Relaxed structures: Pmmn CrSBr(001) on I4/mmm La2O2Te(101)

7 cells of CrSBr(001) on 4 of La2O2Te(101), with [210] along [010]; the film is strained by +1.2% and −4.9% in the plane and +2.0% along its normal. The learned potential PET-MAD placed the film on the substrate, for up to three pairs of terminations. DFT then relaxed up to 6 Å on each side of the interface, with the rest of the substrate held and the rest of the film rigid, and the same atoms of each slab alone.

The interface (42 Br, 42 Cr, 40 La, 40 O, 42 S and 20 Te atoms), relaxed in r2SCAN+rVV10:
226
Lattice="8.226 0 0 -4.113 13.7021 0 0 0 56" pbc="T T F"
La 0 0.404 6.562
La 4.113 0.404 6.562
La -2.057 7.255 6.562
La 2.056 7.255 6.562
O 2.056 1.404 6.699
O 6.169 1.404 6.699
O 0 8.255 6.699
O 4.113 8.255 6.699
Te 0.001 4.809 7.622
Te 4.114 4.809 7.622
Te -2.056 11.66 7.622
Te 2.057 11.66 7.622
O 0 1.133 8.662
O 4.113 1.133 8.662
O -2.056 7.984 8.662
O 2.057 7.984 8.662
La 2.057 2.303 8.913
La 6.17 2.303 8.913
La 0 9.154 8.913
La 4.113 9.154 8.913
La 2.056 6.239 10.297
La 6.169 6.239 10.297
La 0 13.09 10.297
La 4.113 13.09 10.297
O 2.056 0.578 10.598
O 6.169 0.578 10.598
O 0 7.429 10.598
O 4.113 7.429 10.598
Te 0 3.704 11.571
Te 4.113 3.704 11.571
Te -2.056 10.555 11.571
Te 2.057 10.555 11.571
O 2.057 6.821 12.552
O 6.17 6.821 12.552
O 0 13.672 12.552
O 4.113 13.672 12.552
La 2.056 1.11 12.91
La 6.169 1.11 12.91
La 0 7.961 12.91
La 4.113 7.961 12.91
La 2.057 5.063 14.154
La 6.17 5.063 14.154
La 0 11.914 14.154
La 4.113 11.914 14.154
O 0 6.203 14.513
O 4.113 6.203 14.513
O -2.056 13.055 14.513
O 2.057 13.055 14.513
Te 0 2.469 15.494
Te 4.113 2.469 15.494
Te -2.056 9.32 15.494
Te 2.057 9.32 15.494
O 2.057 5.586 16.475
O 6.17 5.586 16.475
O 0 12.437 16.475
O 4.113 12.437 16.475
La 0 6.726 16.834
La 4.113 6.726 16.834
La -2.056 13.578 16.834
La 2.057 13.578 16.834
La 2.057 3.829 18.078
La 6.17 3.829 18.078
La 0 10.68 18.078
La 4.113 10.68 18.078
O 0 4.969 18.436
O 4.113 4.969 18.436
O -2.056 11.82 18.436
O 2.057 11.82 18.436
Te 0 1.235 19.417
Te 4.113 1.235 19.417
Te -2.056 8.086 19.417
Te 2.057 8.086 19.417
O 2.061 4.346 20.391
O 6.173 4.347 20.391
O -0.004 11.207 20.386
O 4.108 11.206 20.389
La 0.003 5.522 20.729
La 4.117 5.528 20.72
La -2.061 12.384 20.725
La 2.052 12.383 20.73
La 2.067 2.653 22.137
La 6.175 2.651 22.135
La -0.008 9.501 22.112
La 4.101 9.504 22.117
O 0.01 3.801 22.367
O 4.12 3.81 22.359
O -2.07 10.663 22.359
O 2.049 10.667 22.366
Te -0.007 0.1 23.337
Te 4.109 0.089 23.324
Te -2.044 6.964 23.292
Te 2.049 6.958 23.279
O 2.076 3.559 24.318
O 6.176 3.556 24.306
O -0.012 10.365 24.282
O 4.093 10.382 24.3
La 0.013 4.504 24.54
La 4.128 4.567 24.504
La -2.074 11.344 24.527
La 2.033 11.33 24.551
Br 1.165 1.52 27.445
Br 1.765 7.373 27.445
Br 2.33 13.265 27.429
Br 4.14 3.402 27.486
Br -1.222 5.478 27.45
Br 4.709 9.347 27.453
Br -0.567 11.284 27.467
Cr 7.938 0.537 29.27
Cr 2.615 2.477 29.291
Cr 5.577 4.442 29.306
Cr 0.302 6.418 29.285
Cr 3.227 8.361 29.277
Cr -2.07 10.311 29.297
Cr 0.886 12.289 29.298
S 3.812 0.532 29.732
S 6.755 2.49 29.73
S 1.461 4.449 29.723
S 4.402 6.402 29.729
S -0.885 8.364 29.733
S 2.052 10.322 29.727
S -3.234 12.276 29.724
S 1.163 1.506 30.899
S 4.101 3.464 30.902
S -1.175 5.429 30.898
S 1.763 7.387 30.896
S 4.691 9.338 30.9
S -0.591 11.299 30.901
S 2.355 13.262 30.892
Cr 5.284 1.511 31.363
Cr -0.005 3.47 31.362
Cr 2.932 5.426 31.361
Cr 5.871 7.383 31.363
Cr 0.583 9.342 31.363
Cr 3.521 11.299 31.36
Cr -1.768 13.254 31.363
Br 3.814 0.533 33.138
Br 6.752 2.49 33.138
Br 1.464 4.448 33.138
Br 4.402 6.405 33.138
Br -0.886 8.362 33.138
Br 2.051 10.32 33.138
Br -3.237 12.277 33.138
Br 1.17 1.511 35.589
Br 4.108 3.469 35.589
Br -1.18 5.426 35.589
Br 1.758 7.384 35.589
Br 4.696 9.341 35.589
Br -0.593 11.299 35.589
Br 2.345 13.256 35.589
Cr 7.927 0.533 37.403
Cr 2.639 2.49 37.403
Cr 5.577 4.448 37.403
Cr 0.289 6.405 37.403
Cr 3.227 8.362 37.403
Cr -2.062 10.32 37.403
Cr 0.876 12.277 37.403
S 3.814 0.533 37.815
S 6.752 2.49 37.815
S 1.464 4.448 37.815
S 4.402 6.405 37.815
S -0.886 8.362 37.815
S 2.051 10.32 37.815
S -3.237 12.277 37.815
S 1.17 1.511 39.048
S 4.108 3.469 39.048
S -1.18 5.426 39.048
S 1.758 7.384 39.048
S 4.696 9.341 39.048
S -0.593 11.299 39.048
S 2.345 13.256 39.048
Cr 5.283 1.511 39.46
Cr -0.005 3.469 39.46
Cr 2.933 5.426 39.46
Cr 5.871 7.384 39.46
Cr 0.583 9.341 39.46
Cr 3.52 11.299 39.46
Cr -1.768 13.256 39.46
Br 3.814 0.533 41.274
Br 6.752 2.49 41.274
Br 1.464 4.448 41.274
Br 4.402 6.405 41.274
Br -0.886 8.362 41.274
Br 2.051 10.32 41.274
Br -3.237 12.277 41.274
Br 1.17 1.511 43.725
Br 4.108 3.469 43.725
Br -1.18 5.426 43.725
Br 1.758 7.384 43.725
Br 4.696 9.341 43.725
Br -0.593 11.299 43.725
Br 2.345 13.256 43.725
Cr 7.927 0.533 45.538
Cr 2.639 2.49 45.538
Cr 5.577 4.448 45.538
Cr 0.289 6.405 45.538
Cr 3.227 8.362 45.538
Cr -2.062 10.32 45.538
Cr 0.876 12.277 45.538
S 3.814 0.533 45.951
S 6.752 2.49 45.951
S 1.464 4.448 45.951
S 4.402 6.405 45.951
S -0.886 8.362 45.951
S 2.051 10.32 45.951
S -3.237 12.277 45.951
S 1.17 1.511 47.184
S 4.108 3.469 47.184
S -1.18 5.426 47.184
S 1.758 7.384 47.184
S 4.696 9.341 47.184
S -0.593 11.299 47.184
S 2.345 13.256 47.184
Cr 5.283 1.511 47.596
Cr -0.005 3.469 47.596
Cr 2.933 5.426 47.596
Cr 5.871 7.384 47.596
Cr 0.583 9.341 47.596
Cr 3.52 11.299 47.596
Cr -1.768 13.256 47.596
Br 3.814 0.533 49.41
Br 6.752 2.49 49.41
Br 1.464 4.448 49.41
Br 4.402 6.405 49.41
Br -0.886 8.362 49.41
Br 2.051 10.32 49.41
Br -3.237 12.277 49.41

The strained slab of Pmmn CrSBr(001) alone (42 Br, 42 Cr and 42 S atoms), relaxed in r2SCAN+rVV10:
126
Lattice="8.226 0 0 -4.113 13.7021 0 0 0 35.84" pbc="T T F"
Br 1.17 1.511 6.962
Br 4.107 3.469 6.962
Br -1.181 5.426 6.962
Br 1.757 7.384 6.962
Br 4.695 9.341 6.962
Br -0.593 11.298 6.962
Br 2.345 13.256 6.962
Cr 7.926 0.533 8.748
Cr 2.638 2.491 8.748
Cr 5.576 4.448 8.748
Cr 0.288 6.405 8.748
Cr 3.226 8.363 8.748
Cr -2.062 10.32 8.748
Cr 0.876 12.278 8.748
S 3.813 0.533 9.222
S 6.751 2.491 9.222
S 1.463 4.448 9.222
S 4.401 6.406 9.221
S -0.887 8.363 9.222
S 2.051 10.32 9.222
S -3.237 12.278 9.222
S 1.169 1.512 10.372
S 4.107 3.469 10.372
S -1.181 5.427 10.372
S 1.757 7.384 10.372
S 4.695 9.342 10.372
S -0.593 11.299 10.372
S 2.344 13.257 10.372
Cr 5.282 1.512 10.843
Cr -0.006 3.47 10.843
Cr 2.932 5.427 10.843
Cr 5.87 7.384 10.843
Cr 0.582 9.342 10.843
Cr 3.52 11.299 10.843
Cr -1.768 13.257 10.843
Br 3.814 0.533 12.626
Br 6.752 2.491 12.626
Br 1.463 4.448 12.626
Br 4.401 6.406 12.626
Br -0.887 8.363 12.626
Br 2.051 10.32 12.626
Br -3.237 12.278 12.626
Br 1.17 1.512 15.078
Br 4.108 3.469 15.078
Br -1.181 5.427 15.078
Br 1.757 7.384 15.078
Br 4.695 9.342 15.078
Br -0.593 11.299 15.078
Br 2.345 13.257 15.078
Cr 7.927 0.533 16.891
Cr 2.639 2.491 16.891
Cr 5.576 4.448 16.891
Cr 0.288 6.406 16.891
Cr 3.226 8.363 16.891
Cr -2.062 10.32 16.891
Cr 0.876 12.278 16.891
S 3.814 0.533 17.304
S 6.752 2.491 17.304
S 1.463 4.448 17.304
S 4.401 6.406 17.304
S -0.887 8.363 17.304
S 2.051 10.32 17.304
S -3.237 12.278 17.304
S 1.17 1.512 18.536
S 4.108 3.469 18.536
S -1.181 5.427 18.536
S 1.757 7.384 18.536
S 4.695 9.342 18.536
S -0.593 11.299 18.536
S 2.345 13.257 18.536
Cr 5.283 1.512 18.949
Cr -0.005 3.469 18.949
Cr 2.932 5.427 18.949
Cr 5.87 7.384 18.949
Cr 0.582 9.342 18.949
Cr 3.52 11.299 18.949
Cr -1.768 13.257 18.949
Br 3.814 0.533 20.762
Br 6.752 2.491 20.762
Br 1.463 4.448 20.762
Br 4.401 6.406 20.762
Br -0.887 8.363 20.762
Br 2.051 10.32 20.762
Br -3.237 12.278 20.762
Br 1.17 1.512 23.214
Br 4.108 3.469 23.214
Br -1.181 5.427 23.214
Br 1.757 7.384 23.214
Br 4.695 9.342 23.214
Br -0.593 11.299 23.214
Br 2.345 13.257 23.214
Cr 7.927 0.533 25.027
Cr 2.639 2.491 25.027
Cr 5.576 4.448 25.027
Cr 0.288 6.406 25.027
Cr 3.226 8.363 25.027
Cr -2.062 10.32 25.027
Cr 0.876 12.278 25.027
S 3.814 0.533 25.44
S 6.752 2.491 25.44
S 1.463 4.448 25.44
S 4.401 6.406 25.44
S -0.887 8.363 25.44
S 2.051 10.32 25.44
S -3.237 12.278 25.44
S 1.17 1.512 26.672
S 4.108 3.469 26.672
S -1.181 5.427 26.672
S 1.757 7.384 26.672
S 4.695 9.342 26.672
S -0.593 11.299 26.672
S 2.345 13.257 26.672
Cr 5.283 1.512 27.085
Cr -0.005 3.469 27.085
Cr 2.932 5.427 27.085
Cr 5.87 7.384 27.085
Cr 0.582 9.342 27.085
Cr 3.52 11.299 27.085
Cr -1.768 13.257 27.085
Br 3.814 0.533 28.898
Br 6.752 2.491 28.898
Br 1.463 4.448 28.898
Br 4.401 6.406 28.898
Br -0.887 8.363 28.898
Br 2.051 10.32 28.898
Br -3.237 12.278 28.898
